Relaxed structures from a DFT study of these cases:
- an O vacancy with added 2 F near the interface of monoclinic HfO2(001) on amorphous SiO2
- an O vacancy near the interface of monoclinic HfO2(001) on amorphous SiO2

They can include metastable forms and reference structures, such as a clean host or a free molecule. Learned potentials proposed many of the starting structures, and made any amorphous part.

A periodic cell (FHf50O178Si39, charge -1), relaxed in r2SCAN:
268
Lattice="11.4649 0 0 0.1224 11.5557 0 0 0 26.6217" pbc="T T T"
O 0.557 4.077 0.04
O 10.501 1.834 0.09
O 2.887 8.644 0.078
O 7.947 8.842 0.12
O 3.459 11.315 0.088
O 1.19 6.729 0.204
O 6.131 4.16 0.293
O 2.782 2.287 0.508
O 0.592 9.302 0.501
O 7.458 0.259 0.608
O 9.663 5.275 0.55
Hf 5.686 11.403 0.668
O 5.471 7.012 0.751
Hf 3.558 6.777 0.926
Hf 10 9.011 0.971
Hf 0.784 2.231 1.213
Hf 7.745 4.498 1.22
Hf 9.128 0.79 1.392
Hf 4.716 3.187 1.376
Hf 2.409 10.092 1.545
Hf 0.142 5.58 1.579
O 3.603 4.901 1.742
Hf 6.828 7.994 1.68
O 1.192 0.31 1.77
O 8.305 2.694 1.79
O 5.854 9.734 1.885
O 10.64 7.354 2.002
O 5.471 1.445 2.355
O 10.132 10.691 2.393
O 0.916 3.769 2.537
O 7.752 6.165 2.454
O 3.292 8.351 2.559
O 10.815 1.747 2.734
O 8.621 8.669 2.725
O 6.296 4.025 2.813
O 1.673 6.271 2.83
O 3.851 10.964 2.782
O 3.546 2.856 3.228
O 10.343 5.121 3.241
O 8.144 0.562 3.275
O 1.247 9.735 3.268
O 5.894 7.584 3.496
Hf 0.215 0.004 3.651
Hf 7.145 2.3 3.677
Hf 2.622 4.622 3.698
Hf 9.502 6.971 3.712
Hf 4.837 9.353 3.747
Hf 3.976 1.055 4.026
Hf 1.776 7.933 4.129
Hf 8.671 10.307 4.095
Hf 10.863 3.354 4.154
Hf 6.322 5.689 4.169
O 1.937 0.79 4.404
O 8.856 3.042 4.496
O 4.324 5.396 4.469
O 6.657 10.035 4.451
O 11.231 7.561 4.567
O 5.87 1.319 5.027
O 10.552 10.554 5.044
O 1.314 3.639 5.097
O 8.226 5.93 5.11
O 3.651 8.252 5.156
O 11.152 1.47 5.338
O 4.377 10.727 5.349
O 6.602 3.785 5.378
O 2.068 6.081 5.42
O 8.953 8.39 5.376
O 3.597 2.042 5.902
O 1.366 8.972 5.923
O 8.283 11.3 5.924
O 10.501 4.377 5.964
O 5.961 6.589 6.052
Hf 1.593 1.735 6.289
Hf 8.48 4.055 6.347
Hf 10.853 8.62 6.35
Hf 6.282 10.96 6.298
Hf 3.93 6.358 6.382
Hf 9.907 0.416 6.715
Hf 5.32 2.75 6.714
Hf 3.109 9.653 6.749
Hf 0.777 5.062 6.792
Hf 7.704 7.347 6.791
O 2.138 11.445 7.039
O 8.967 2.233 7.125
O 4.364 4.531 7.131
O 6.716 9.125 7.097
O 11.321 6.857 7.238
O 10.885 10.275 7.647
O 6.212 1.046 7.653
O 1.655 3.349 7.708
O 8.578 5.652 7.762
O 4.008 7.956 7.765
O 4.782 10.519 7.936
O 0.101 1.288 7.955
O 7.017 3.626 7.987
O 2.448 5.917 8.046
O 9.354 8.194 8.04
O 8.827 0.079 8.523
O 4.284 2.433 8.537
O 2.011 9.301 8.516
O 11.162 4.708 8.626
O 6.673 7.039 8.683
Hf 7.908 1.872 8.906
Hf 1.09 11.116 8.891
Hf 3.325 4.211 8.983
Hf 5.67 8.811 8.952
Hf 10.235 6.516 9.08
Hf 4.701 0.6 9.29
Hf 0.166 2.894 9.381
Hf 7.101 5.207 9.437
Hf 9.385 9.832 9.373
Hf 2.498 7.556 9.469
O 2.703 0.264 9.666
O 7.393 9.544 9.729
O 9.638 2.434 9.858
O 5.093 4.896 9.851
O 0.533 7.096 9.936
O 11.265 10.136 10.213
O 6.59 0.839 10.255
O 2.03 3.179 10.303
O 8.97 5.372 10.385
O 4.435 7.739 10.388
O 7.328 3.289 10.527
O 5.135 10.234 10.522
O 0.462 0.997 10.565
O 2.834 5.606 10.645
O 9.698 7.918 10.734
O 4.313 1.621 11.065
O 2.117 8.83 11.124
O 8.973 10.956 11.151
O 11.256 3.856 11.263
Hf 2.317 1.22 11.548
O 6.718 6.107 11.502
Hf 9.21 3.611 11.586
Hf 4.71 5.913 11.643
Hf 7.059 10.466 11.62
Hf 0.119 8.235 11.741
Hf 6.121 2.196 11.805
Hf 3.864 9.464 11.919
Hf 10.759 11.534 11.859
Hf 1.551 4.596 12.053
O 3.016 11.139 12.341
Hf 8.405 7.018 12.382
O 7.511 8.754 12.365
O 5.006 3.866 12.479
O 1.473 6.869 12.597
O 11.004 9.824 12.722
O 9.633 1.66 12.811
O 7.211 0.678 12.89
O 2.543 2.902 12.856
O 7.603 3.082 13.037
O 4.025 7.69 12.993
O 9.35 4.933 13.058
O 5.458 10.533 13.098
O 0.695 0.652 13.175
O 10.48 7.057 13.194
O 3.29 5.38 13.279
O 4.766 1.617 13.591
Si 3.998 3.14 13.574
Si 2.735 6.876 13.617
Si 8.241 1.725 13.669
O 0.465 4.775 13.67
Si 10.563 5.558 13.956
Si 5.031 0.081 14.257
O 8.04 6.88 14.329
O 1.615 9.827 14.283
Si 0.848 11.291 14.505
O 3.908 3.551 15.076
O 2.332 7.417 15.079
O 3.926 11.048 15.082
O 10.809 11.014 15.098
O 8.181 1.735 15.287
O 6.118 0.334 15.405
O 9.025 9.042 15.429
O 10.31 5.286 15.53
Si 1.645 8.802 15.564
O 1.541 0.428 15.74
Si 8.214 7.647 15.729
O 0.101 8.628 15.975
Si 10.359 9.725 15.997
Si 6.849 1.491 16.262
O 6.781 7.958 16.338
Si 2.928 11.142 16.338
O 5.99 2.856 16.451
Si 4.583 3.741 16.543
O 2.463 9.621 16.708
O 4.638 5.292 16.829
O 8.974 6.854 16.947
Si 10.176 5.783 17.074
O 3.53 2.993 17.517
O 0.083 6.484 17.506
O 4.596 7.745 17.545
O 10.129 10.201 17.505
O 3.455 0.344 17.59
O 7.162 0.849 17.712
Si 6.072 8.334 17.734
O 6.327 9.934 17.831
O 2.526 5.914 17.962
Si 4.119 6.284 18.197
O 9.933 4.651 18.256
Si 3.094 1.73 18.376
O 1.511 1.71 18.673
Si 1.168 6.317 18.695
Si 6.996 11.117 18.691
O 5.286 5.47 19.105
O 6.691 7.712 19.122
Si 10.012 10.577 19.06
O 10.754 0.356 19.312
O 8.43 10.761 19.38
O 1.117 7.696 19.526
O 3.955 1.771 19.73
Si 10.703 4.346 19.693
O 0.648 5.127 19.673
F 3.685 7.081 19.656
Si 0.374 1.44 19.793
O 5.9 11.394 19.845
O 10.987 2.787 19.965
Si 6.249 6.4 19.975
O 10.665 9.43 19.998
O 7.571 5.538 20.317
O 1.783 10.069 20.426
Si 0.66 8.882 20.468
Si 4.79 0.784 20.685
O 9.881 4.803 21.02
O 1.14 0.949 21.16
O 5.61 6.763 21.45
Si 2.165 11.191 21.54
O 3.765 11.523 21.532
O 5.822 1.667 21.555
Si 8.394 5.007 21.582
O 5.207 4.157 21.967
O 0.529 8.431 22.034
O 7.745 3.588 22.127
Si 6.249 2.986 22.359
Si 5.07 5.685 22.506
O 8.362 6.134 22.78
O 1.695 10.576 22.995
O 3.58 5.841 23.07
Si 0.738 9.293 23.38
O 6.007 5.782 23.841
O 6.077 2.493 23.912
Si 7.393 6.551 24.022
O 10.774 9.779 23.954
O 10.138 0.683 24.322
O 1.707 4.735 24.34
O 7.123 8.121 24.286
O 11.284 2.966 24.403
Si 3.237 5.194 24.519
O 8.282 10.39 24.496
O 3.539 1.421 24.58
O 1.334 8.379 24.581
O 10.686 5.466 24.765
Si 9.813 10.746 24.793
Si 4.811 2.436 24.889
O 4.114 3.883 24.925
Si 0.349 4.355 25.05
Si 11.108 1.595 25.192
Si 7.279 9.389 25.294
O 8.113 5.986 25.383
O 1.136 1.042 25.667
O 3.474 6.231 25.685
O 5.948 10.181 25.715
Si 9.676 6.184 25.794
Si 2.77 1.082 25.968
O 10.13 7.696 26.012
Si 1.388 8.21 26.178
O 5.214 1.827 26.364
O 9.978 10.757 26.415

A periodic cell (FHf50O178Si39, charge -1), relaxed in r2SCAN:
268
Lattice="11.4649 0 0 0.1224 11.5557 0 0 0 26.6217" pbc="T T T"
O 0.533 4.075 0.035
O 10.472 1.829 0.085
O 2.861 8.64 0.074
O 7.924 8.844 0.114
O 3.431 11.318 0.091
O 1.166 6.737 0.196
O 6.135 4.16 0.291
O 2.778 2.29 0.512
O 9.644 5.273 0.532
O 0.574 9.309 0.515
O 7.425 0.249 0.628
O 5.441 7.016 0.75
Hf 5.651 11.401 0.688
Hf 3.526 6.778 0.923
Hf 9.984 9.012 0.968
Hf 0.764 2.225 1.197
Hf 7.745 4.488 1.226
Hf 9.11 0.775 1.381
Hf 4.707 3.187 1.36
Hf 2.391 10.09 1.534
Hf 0.13 5.581 1.566
O 3.598 4.897 1.74
Hf 6.814 7.985 1.667
O 1.177 0.307 1.769
O 8.293 2.683 1.794
O 5.853 9.724 1.897
O 10.628 7.349 2.004
O 5.461 1.452 2.355
O 10.122 10.688 2.401
O 0.907 3.769 2.527
O 7.744 6.163 2.452
O 3.281 8.356 2.558
O 10.803 1.748 2.727
O 8.608 8.665 2.722
O 6.29 4.024 2.813
O 1.67 6.273 2.813
O 3.854 10.968 2.763
O 3.54 2.855 3.225
O 10.328 5.114 3.229
O 8.133 0.556 3.279
O 1.242 9.736 3.272
O 5.884 7.577 3.494
Hf 0.205 0.003 3.642
Hf 7.138 2.294 3.67
Hf 2.615 4.618 3.682
Hf 9.493 6.967 3.702
Hf 4.83 9.348 3.736
Hf 3.969 1.054 4.015
Hf 10.857 3.351 4.138
Hf 1.769 7.931 4.119
Hf 8.664 10.301 4.088
Hf 6.315 5.686 4.162
O 1.932 0.789 4.397
O 8.85 3.038 4.493
O 4.317 5.39 4.466
O 6.651 10.026 4.454
O 11.224 7.555 4.561
O 5.862 1.311 5.024
O 10.545 10.546 5.042
O 1.306 3.632 5.089
O 8.218 5.923 5.11
O 3.645 8.242 5.152
O 11.145 1.464 5.329
O 4.367 10.721 5.339
O 6.596 3.777 5.378
O 2.059 6.074 5.409
O 8.947 8.382 5.373
O 3.593 2.038 5.9
O 1.361 8.965 5.918
O 8.277 11.296 5.923
O 10.496 4.375 5.955
O 5.956 6.585 6.051
Hf 1.589 1.732 6.274
Hf 8.478 4.051 6.337
Hf 10.849 8.613 6.338
Hf 6.276 10.956 6.287
Hf 3.924 6.352 6.369
Hf 9.904 0.409 6.701
Hf 5.317 2.743 6.705
Hf 3.106 9.647 6.735
Hf 0.772 5.057 6.777
Hf 7.701 7.34 6.783
O 2.133 11.439 7.028
O 8.969 2.23 7.121
O 4.363 4.526 7.126
O 6.717 9.119 7.096
O 11.315 6.849 7.229
O 6.212 1.044 7.648
O 10.882 10.271 7.639
O 1.655 3.348 7.701
O 8.579 5.647 7.764
O 4.007 7.951 7.761
O 0.099 1.286 7.943
O 4.781 10.515 7.924
O 7.019 3.623 7.986
O 2.446 5.914 8.033
O 9.353 8.188 8.034
O 8.827 0.075 8.516
O 4.286 2.429 8.537
O 2.01 9.296 8.504
O 11.158 4.702 8.619
O 6.673 7.03 8.682
Hf 7.915 1.87 8.897
Hf 5.671 8.803 8.937
Hf 1.088 11.11 8.871
Hf 3.326 4.207 8.967
Hf 10.234 6.51 9.07
Hf 4.706 0.592 9.277
Hf 0.165 2.889 9.367
Hf 7.11 5.2 9.43
Hf 2.499 7.55 9.45
Hf 9.386 9.828 9.356
O 2.706 0.253 9.654
O 7.398 9.523 9.728
O 5.101 4.896 9.845
O 9.64 2.433 9.862
O 0.534 7.095 9.915
O 6.597 0.829 10.242
O 11.265 10.124 10.197
O 2.031 3.169 10.293
O 8.973 5.367 10.396
O 4.436 7.729 10.387
O 0.461 0.987 10.544
O 7.335 3.286 10.525
O 5.14 10.225 10.505
O 2.835 5.597 10.625
O 9.696 7.904 10.734
O 4.321 1.603 11.065
O 2.116 8.831 11.103
O 8.974 10.949 11.135
O 11.261 3.859 11.256
Hf 2.315 1.203 11.525
O 6.726 6.111 11.528
Hf 9.221 3.62 11.589
Hf 4.718 5.915 11.624
Hf 7.067 10.449 11.603
Hf 0.12 8.235 11.714
Hf 6.137 2.182 11.784
Hf 10.758 11.527 11.837
Hf 3.86 9.459 11.897
Hf 1.563 4.586 12.028
O 3.026 11.134 12.337
Hf 8.423 7.022 12.407
O 7.54 8.754 12.386
O 5.012 3.847 12.453
O 1.474 6.867 12.565
O 11.003 9.818 12.699
O 9.644 1.651 12.795
O 2.548 2.882 12.835
O 7.219 0.661 12.87
O 7.61 3.068 13.035
O 4.016 7.712 13.006
O 0.707 0.642 13.145
O 9.373 4.915 13.102
O 5.464 10.506 13.075
O 10.5 7.052 13.183
O 3.3 5.392 13.255
Si 4.011 3.1 13.525
O 4.792 1.596 13.595
Si 8.251 1.703 13.647
Si 2.724 6.881 13.592
O 0.497 4.768 13.656
Si 10.605 5.563 13.959
Si 5.039 0.044 14.236
O 1.6 9.803 14.261
O 8.109 6.915 14.382
Si 0.841 11.275 14.47
O 3.916 3.56 15.018
O 10.788 11.018 15.029
O 2.296 7.391 15.069
O 3.918 11.04 15.052
O 8.192 1.688 15.265
O 6.146 0.237 15.38
O 10.44 5.355 15.558
Si 1.621 8.793 15.55
O 8.987 9.095 15.58
O 1.524 0.393 15.722
Si 8.269 7.64 15.804
O 11.544 8.665 15.994
Si 10.362 9.798 16.032
Si 6.881 1.387 16.237
Si 2.924 11.124 16.315
O 5.971 2.731 16.421
O 6.805 7.826 16.436
Si 4.583 3.591 16.478
O 2.486 9.589 16.676
O 4.782 5.162 16.781
O 9.076 6.859 17.003
Si 10.308 5.813 17.113
O 3.45 2.976 17.43
O 3.471 0.333 17.546
O 10.237 10.419 17.493
O 0.21 6.54 17.577
O 7.217 0.793 17.692
O 4.614 7.718 17.671
Si 6.125 8.325 17.801
O 6.369 9.909 17.851
Si 4.242 6.157 17.95
O 2.668 6.009 18.163
O 10.089 4.644 18.258
Si 3.118 1.703 18.369
Si 7.052 11.098 18.723
O 1.567 1.655 18.756
Si 1.242 6.381 18.812
Si 10.093 10.62 19.089
O 6.708 7.712 19.198
O 5.055 5.66 19.256
O 8.488 10.724 19.378
O 10.777 0.383 19.515
O 4.169 1.845 19.564
Si 10.799 4.332 19.735
O 1.346 7.735 19.651
O 0.716 5.179 19.754
O 10.721 9.338 19.85
O 5.956 11.389 19.859
Si 0.503 1.397 19.983
O 11.141 2.807 20.071
Si 6.204 6.446 20.068
O 7.453 5.477 20.347
O 1.704 10.235 20.372
Si 0.721 8.97 20.479
Si 4.889 0.887 20.653
O 9.86 4.849 20.963
O 1.313 0.942 21.285
O 6.009 1.786 21.407
O 5.513 6.836 21.49
O 3.73 0.291 21.568
Si 8.397 5.039 21.584
Si 2.373 11.036 21.701
O 5.265 4.211 21.979
O 0.495 8.539 22.035
F 3.243 9.654 22.116
O 7.805 3.649 22.225
Si 6.305 3.026 22.358
Si 5.055 5.712 22.557
O 8.343 6.225 22.722
O 3.556 5.814 23.088
O 1.424 10.783 23.112
Si 0.663 9.386 23.404
O 6.047 2.448 23.867
O 6.011 5.839 23.861
Si 7.403 6.611 24
O 10.64 9.701 23.995
O 10.118 0.666 24.323
O 1.701 4.667 24.341
O 7.125 8.173 24.27
O 11.222 2.968 24.402
Si 3.216 5.157 24.533
O 8.2 10.475 24.538
O 3.516 1.415 24.58
O 1.276 8.421 24.581
O 10.696 5.484 24.754
Si 9.755 10.748 24.803
Si 4.8 2.408 24.869
O 4.136 3.871 24.921
Si 0.325 4.341 25.043
Si 11.081 1.589 25.181
O 8.127 6.014 25.336
Si 7.236 9.421 25.305
O 1.112 1.081 25.696
O 3.442 6.197 25.696
O 5.89 10.168 25.75
Si 9.677 6.192 25.781
Si 2.75 1.086 25.966
O 10.125 7.698 26.03
Si 1.356 8.223 26.164
O 5.211 1.819 26.352
O 9.938 10.765 26.432

A periodic cell (FHf50O178Si39, charge -1), relaxed in r2SCAN:
268
Lattice="11.4649 0 0 0.1224 11.5557 0 0 0 26.6217" pbc="T T T"
O 10.469 1.807 0.113
O 0.501 4.051 0.066
O 2.857 8.608 0.109
O 7.909 8.815 0.138
O 3.412 11.283 0.084
O 1.119 6.723 0.184
O 6.111 4.115 0.291
O 2.75 2.252 0.507
O 0.566 9.302 0.503
O 7.429 0.233 0.635
O 9.656 5.278 0.577
Hf 5.656 11.379 0.675
O 5.424 6.967 0.821
Hf 3.505 6.752 0.99
Hf 9.971 9.002 0.975
Hf 0.758 2.221 1.223
Hf 7.722 4.494 1.21
Hf 9.099 0.778 1.405
Hf 4.693 3.158 1.358
Hf 0.121 5.574 1.584
Hf 2.387 10.081 1.552
Hf 6.805 7.969 1.692
O 1.169 0.298 1.779
O 8.289 2.693 1.793
O 3.582 4.856 1.756
O 5.832 9.708 1.895
O 10.627 7.352 2.01
O 5.461 1.442 2.362
O 10.114 10.685 2.405
O 7.745 6.153 2.466
O 0.907 3.763 2.55
O 3.284 8.359 2.587
O 10.802 1.744 2.749
O 8.602 8.664 2.731
O 6.282 4.027 2.813
O 1.699 6.278 2.8
O 3.844 10.965 2.775
O 3.532 2.838 3.239
O 8.137 0.567 3.295
O 10.349 5.125 3.263
O 1.232 9.728 3.279
O 5.901 7.586 3.534
Hf 0.207 -0.001 3.657
Hf 7.133 2.305 3.677
Hf 2.619 4.607 3.695
Hf 9.493 6.971 3.715
Hf 4.833 9.351 3.752
Hf 3.971 1.045 4.03
Hf 1.773 7.929 4.136
Hf 8.664 10.303 4.098
Hf 10.858 3.35 4.161
Hf 6.319 5.68 4.174
O 1.931 0.781 4.414
O 8.849 3.049 4.498
O 4.317 5.396 4.468
O 6.651 10.051 4.45
O 11.227 7.562 4.566
O 5.866 1.316 5.035
O 1.312 3.631 5.111
O 8.223 5.927 5.123
O 10.547 10.547 5.052
O 3.649 8.244 5.169
O 11.148 1.467 5.346
O 6.596 3.78 5.383
O 2.058 6.076 5.411
O 8.946 8.388 5.372
O 4.37 10.725 5.35
O 3.597 2.035 5.915
O 1.366 8.973 5.928
O 8.284 11.289 5.94
O 10.501 4.369 5.979
O 5.959 6.568 6.071
Hf 1.593 1.736 6.292
Hf 8.479 4.055 6.349
Hf 10.849 8.626 6.342
Hf 6.281 10.965 6.298
Hf 3.927 6.356 6.377
Hf 9.908 0.417 6.718
Hf 5.32 2.745 6.719
Hf 0.779 5.059 6.791
Hf 7.703 7.344 6.788
Hf 3.111 9.653 6.75
O 2.146 11.448 7.048
O 8.966 2.234 7.124
O 4.356 4.523 7.128
O 6.702 9.115 7.082
O 11.317 6.853 7.224
O 6.219 1.049 7.661
O 1.664 3.35 7.726
O 10.891 10.278 7.652
O 8.587 5.65 7.776
O 4.013 7.955 7.771
O 4.786 10.527 7.937
O 0.109 1.294 7.96
O 7.02 3.629 7.995
O 2.452 5.923 8.037
O 9.356 8.201 8.02
O 8.846 0.097 8.531
O 2.021 9.309 8.515
O 4.294 2.436 8.556
O 11.175 4.715 8.639
O 6.691 7.047 8.693
Hf 7.92 1.88 8.909
Hf 5.681 8.816 8.944
Hf 1.108 11.127 8.893
Hf 3.33 4.213 8.978
Hf 10.247 6.524 9.06
Hf 4.713 0.601 9.3
Hf 0.181 2.896 9.39
Hf 7.115 5.211 9.44
Hf 9.401 9.837 9.357
Hf 2.515 7.561 9.455
O 2.718 0.269 9.688
O 7.402 9.577 9.693
O 5.104 4.903 9.839
O 9.651 2.454 9.86
O 0.545 7.121 9.905
O 11.281 10.144 10.211
O 6.604 0.85 10.258
O 2.054 3.175 10.331
O 8.985 5.41 10.421
O 4.448 7.74 10.39
O 7.35 3.3 10.544
O 5.148 10.238 10.513
O 0.478 1.007 10.564
O 2.843 5.606 10.628
O 9.709 7.955 10.689
O 4.338 1.608 11.102
O 2.134 8.86 11.105
O 8.987 10.958 11.144
O 11.277 3.855 11.275
O 6.724 6.103 11.484
Hf 2.332 1.237 11.571
Hf 9.235 3.614 11.606
Hf 4.722 5.927 11.619
Hf 7.072 10.471 11.601
Hf 0.141 8.268 11.697
Hf 6.145 2.204 11.812
Hf 10.769 11.543 11.847
Hf 3.874 9.484 11.912
Hf 1.58 4.597 12.054
Hf 8.444 7.018 12.286
O 7.508 8.736 12.299
O 3.037 11.156 12.367
O 5.032 3.871 12.47
O 1.494 6.883 12.538
O 11.023 9.841 12.715
O 9.648 1.662 12.806
O 7.226 0.676 12.881
O 2.586 2.921 12.92
O 4.026 7.729 13.004
O 7.621 3.077 13.068
O 9.39 4.919 13.082
O 10.518 7.062 13.099
O 5.466 10.539 13.079
O 0.725 0.689 13.15
O 3.308 5.41 13.258
Si 4.056 3.173 13.605
Si 2.73 6.901 13.58
O 4.782 1.63 13.675
Si 8.259 1.708 13.671
O 0.502 4.805 13.668
Si 10.602 5.604 13.931
O 8.15 6.914 14.239
Si 5.04 0.053 14.265
O 1.619 9.846 14.257
Si 0.877 11.324 14.475
O 2.269 7.405 15.043
O 4.136 3.753 15.071
O 3.961 10.995 15.116
O 10.83 11.094 15.059
O 8.215 1.668 15.291
O 8.97 9.204 15.335
O 6.173 0.223 15.38
O 10.41 5.436 15.526
Si 1.581 8.797 15.514
Si 8.223 7.763 15.592
O 1.585 0.434 15.713
O 11.484 8.658 15.874
Si 10.327 9.811 15.937
O 6.71 8.031 16.032
Si 6.913 1.338 16.273
Si 2.916 11.082 16.334
O 6.017 2.674 16.525
Si 4.66 3.582 16.595
O 2.388 9.579 16.688
O 9.026 7.055 16.838
Si 10.205 5.967 17.045
O 4.881 5.034 17.227
O 3.438 2.839 17.339
O 4.537 7.699 17.381
Si 6.093 8.215 17.512
O 10.136 10.283 17.454
O 3.393 0.23 17.64
O 0.119 6.646 17.563
O 7.235 0.671 17.697
O 6.307 9.794 17.84
O 2.597 6.005 18.093
Si 4.201 6.261 18.087
O 9.919 4.805 18.182
Si 3.031 1.655 18.34
O 6.778 7.256 18.578
O 1.456 1.684 18.663
Si 6.986 10.967 18.704
Si 1.184 6.385 18.752
Si 10.005 10.555 19.035
O 10.675 0.367 19.376
O 8.424 10.623 19.392
O 3.957 1.793 19.642
Si 10.615 4.432 19.64
O 4.739 6.289 19.591
O 1.339 7.722 19.633
O 0.582 5.201 19.68
Si 0.298 1.485 19.787
O 5.861 11.374 19.79
O 10.929 2.86 19.866
O 10.734 9.369 19.87
Si 6.184 6.947 20.171
O 7.325 5.76 20.427
O 1.768 10.163 20.424
F 6.488 8.516 20.527
Si 0.71 8.927 20.47
Si 4.779 0.801 20.623
O 9.706 4.875 20.902
O 1.077 1.033 21.166
O 3.602 0.059 21.502
O 5.817 1.688 21.47
Si 8.239 5.103 21.548
Si 2.127 11.288 21.546
O 5.537 6.844 21.771
O 5.09 4.138 21.987
O 0.532 8.501 22.033
O 7.649 3.637 22.054
Si 6.179 2.998 22.323
Si 5.012 5.641 22.623
O 8.314 6.109 22.854
O 1.665 10.651 22.996
O 3.516 5.781 23.18
Si 0.733 9.348 23.391
O 6.009 2.448 23.864
O 5.976 5.596 23.965
O 10.761 9.796 23.962
Si 7.308 6.473 24.08
O 10.054 0.67 24.345
O 11.191 2.947 24.427
O 1.663 4.648 24.393
O 7.006 8.039 24.357
O 8.246 10.302 24.492
O 3.499 1.373 24.576
Si 3.183 5.12 24.608
O 1.338 8.427 24.584
O 10.649 5.459 24.782
Si 9.759 10.719 24.801
Si 4.778 2.38 24.882
O 4.067 3.814 25.016
Si 0.282 4.323 25.076
Si 11.047 1.568 25.206
Si 7.225 9.332 25.307
O 8.071 5.954 25.453
O 1.087 1.024 25.659
O 5.915 10.159 25.732
O 3.412 6.159 25.773
Si 9.643 6.18 25.813
Si 2.722 1.049 25.963
O 10.088 7.699 26.01
Si 1.36 8.207 26.18
O 5.196 1.771 26.354
O 9.93 10.739 26.422
